Relaxed surfaces of V3O7 (C2/c)

Miller indices refer to the conventional cell with roughly a = 22.5 Å, b = 3.7 Å, c = 18.7 Å, beta = 95.2°. A slab's termination, or an adsorbate's site, needn't be the most stable one. Unless it was free, the lattice is the bulk crystal's, which may come from another functional.

A (100) slab with CH3 added as an adsorbate (1 C, 3 H, 84 O and 36 V atoms, net moment 13 μB), relaxed in r2SCAN+U with the first 44 atoms held:
124
Lattice="7.3088 0 0 0 18.2939 0 0 0 23.9475" pbc="T T F"
O 0.907 7.559 6.055
O 4.56 7.563 6.051
O 2.743 16.71 6.052
O 6.399 16.708 6.052
O 0.926 0.348 6.178
O 4.583 0.348 6.178
O 2.721 9.494 6.179
O 6.378 9.493 6.176
O 2.725 5.659 6.32
O 6.374 5.659 6.321
O 0.93 14.806 6.323
O 4.58 14.807 6.324
V 2.96 7.623 6.471
V 6.614 7.625 6.471
V 0.691 16.772 6.471
V 4.345 16.772 6.47
O 2.736 2.309 6.797
O 6.389 2.31 6.796
O 0.916 11.456 6.797
O 4.569 11.455 6.794
O 0.901 3.773 6.93
O 4.555 3.772 6.94
O 2.75 12.92 6.941
O 6.404 12.918 6.924
V 0.914 1.78 7.104
V 4.568 1.779 7.106
V 2.737 10.925 7.106
V 6.391 10.927 7.102
V 2.72 4.235 7.191
V 6.376 4.235 7.191
V 0.93 13.382 7.19
V 4.587 13.381 7.19
O 2.814 7.705 8.323
O 6.465 7.708 8.323
O 0.838 16.854 8.323
O 4.493 16.854 8.321
O 0.91 1.337 8.629
O 4.566 1.334 8.63
O 2.741 10.481 8.631
O 6.393 10.487 8.627
O 2.718 4.606 8.794
O 6.385 4.603 8.795
O 0.916 13.748 8.794
O 4.591 13.746 8.794
V 2.751 8.099 9.98
V 6.407 8.101 9.983
O 4.597 8.664 10.05
V 0.901 17.263 9.977
V 4.555 17.264 9.975
O 0.936 8.662 10.053
O 2.725 17.827 10.137
O 6.379 17.826 10.138
O 0.917 4.567 10.745
V 2.942 4.607 10.73
O 4.571 4.567 10.742
V 6.597 4.608 10.731
O 2.761 6.626 10.73
O 6.415 6.626 10.729
O 0.894 11.729 10.729
O 4.566 11.733 10.733
V 0.693 13.719 10.728
V 4.349 13.72 10.724
O 2.721 13.776 10.749
O 0.892 15.803 10.717
O 4.541 15.803 10.715
O 2.745 2.527 10.76
O 6.399 2.527 10.761
O 6.375 13.786 10.763
O 0.907 0.493 11.322
O 4.562 0.492 11.322
O 2.764 9.539 11.303
O 6.417 9.545 11.335
V 0.935 10.179 11.305
V 4.583 10.178 11.297
V 2.731 1.051 11.47
V 6.385 1.051 11.47
O 2.697 4.62 12.681
O 6.358 4.623 12.682
O 0.892 13.698 12.708
O 4.54 13.704 12.704
O 2.699 16.892 12.845
O 6.356 16.889 12.843
O 0.878 7.787 12.924
O 4.53 7.769 12.912
O 2.79 1.415 13.139
O 6.444 1.414 13.139
O 1.025 10.6 13.178
O 4.484 10.59 13.189
V 2.679 4.931 14.293
V 6.339 4.933 14.294
V 0.877 14.031 14.311
V 4.528 14.031 14.306
V 4.519 7.371 14.44
V 2.691 16.479 14.374
V 6.346 16.477 14.373
V 0.868 7.386 14.452
O 0.861 5.396 14.579
O 4.516 5.391 14.569
O 2.705 14.48 14.601
O 6.353 14.475 14.597
O 0.869 15.945 14.686
O 4.524 15.948 14.682
O 2.698 6.856 14.783
O 6.341 6.863 14.781
V 0.868 10.682 14.806
V 4.654 10.667 14.814
V 2.922 1.506 14.983
V 6.575 1.506 14.983
O 2.686 3.477 15.109
O 6.34 3.479 15.107
O 6.338 10.715 15.15
O 0.876 12.574 15.179
O 4.529 12.564 15.162
O 0.88 8.874 15.331
O 4.517 8.881 15.311
O 2.685 17.924 15.278
O 6.339 17.923 15.275
O 0.865 1.57 15.418
O 4.523 1.57 15.417
O 2.758 10.746 15.527
C 2.709 10.683 16.948
H 2.807 9.65 17.286
H 1.761 11.097 17.314
H 3.504 11.301 17.377

A (100) slab (84 O and 36 V atoms, net moment 8 μB), relaxed in r2SCAN+U with the first 44 atoms held:
120
Lattice="7.3088 0 0 0 18.2939 0 0 0 23.9475" pbc="T T F"
O 0.907 7.559 6.055
O 4.56 7.563 6.051
O 2.743 16.71 6.052
O 6.399 16.708 6.052
O 0.926 0.348 6.178
O 4.583 0.348 6.178
O 2.721 9.494 6.179
O 6.378 9.493 6.176
O 2.725 5.659 6.32
O 6.374 5.659 6.321
O 0.93 14.806 6.323
O 4.58 14.807 6.324
V 2.96 7.623 6.471
V 6.614 7.625 6.471
V 0.691 16.772 6.471
V 4.345 16.772 6.47
O 2.736 2.309 6.797
O 6.389 2.31 6.796
O 0.916 11.456 6.797
O 4.569 11.455 6.794
O 0.901 3.773 6.93
O 4.555 3.772 6.94
O 2.75 12.92 6.941
O 6.404 12.918 6.924
V 0.914 1.78 7.104
V 4.568 1.779 7.106
V 2.737 10.925 7.106
V 6.391 10.927 7.102
V 2.72 4.235 7.191
V 6.376 4.235 7.191
V 0.93 13.382 7.19
V 4.587 13.381 7.19
O 2.814 7.705 8.323
O 6.465 7.708 8.323
O 0.838 16.854 8.323
O 4.493 16.854 8.321
O 0.91 1.337 8.629
O 4.566 1.334 8.63
O 2.741 10.481 8.631
O 6.393 10.487 8.627
O 2.718 4.606 8.794
O 6.385 4.603 8.795
O 0.916 13.748 8.794
O 4.591 13.746 8.794
V 2.761 8.099 9.982
V 6.415 8.099 9.982
V 0.894 17.264 9.977
V 4.549 17.264 9.975
O 0.955 8.658 10.05
O 4.609 8.658 10.052
O 2.718 17.825 10.137
O 6.372 17.825 10.137
V 2.935 4.613 10.731
O 4.564 4.564 10.743
V 6.59 4.612 10.732
O 2.764 6.623 10.73
O 6.42 6.622 10.73
O 0.911 11.735 10.719
O 4.565 11.734 10.72
V 0.687 13.726 10.724
V 4.342 13.726 10.722
O 0.882 15.803 10.717
O 4.536 15.804 10.716
O 2.738 2.527 10.767
O 6.391 2.527 10.767
O 0.909 4.562 10.754
O 2.714 13.787 10.75
O 6.368 13.787 10.768
O 0.899 0.49 11.32
O 4.553 0.489 11.322
O 2.786 9.539 11.312
O 6.44 9.54 11.311
V 0.961 10.184 11.291
V 4.615 10.184 11.291
V 2.722 1.049 11.467
V 6.376 1.049 11.467
O 2.683 4.631 12.687
O 6.328 4.631 12.687
O 0.869 13.691 12.71
O 4.51 13.691 12.71
O 0.848 7.745 12.926
O 4.503 7.744 12.928
O 2.669 16.853 12.857
O 6.321 16.856 12.855
O 2.775 1.393 13.14
O 6.431 1.393 13.139
O 1.009 10.572 13.177
O 4.663 10.571 13.178
V 2.651 4.92 14.302
V 6.304 4.92 14.302
V 0.836 13.998 14.314
V 4.488 13.998 14.314
V 2.655 16.449 14.387
V 6.309 16.449 14.384
V 0.828 7.369 14.456
V 4.482 7.369 14.458
O 0.828 5.385 14.588
O 4.483 5.386 14.595
O 2.663 14.445 14.609
O 6.318 14.443 14.598
O 0.832 15.914 14.696
O 4.487 15.912 14.698
O 2.656 6.854 14.79
O 6.311 6.854 14.79
V 1.089 10.654 14.819
V 4.744 10.654 14.82
V 2.894 1.481 14.984
V 6.548 1.481 14.985
O 2.653 3.457 15.097
O 6.309 3.457 15.097
O 2.692 10.714 15.249
O 6.346 10.714 15.249
O 0.826 12.525 15.159
O 4.481 12.525 15.159
O 0.825 8.888 15.31
O 4.479 8.888 15.311
O 2.652 17.902 15.28
O 6.307 17.902 15.278
O 0.837 1.549 15.422
O 4.491 1.55 15.42
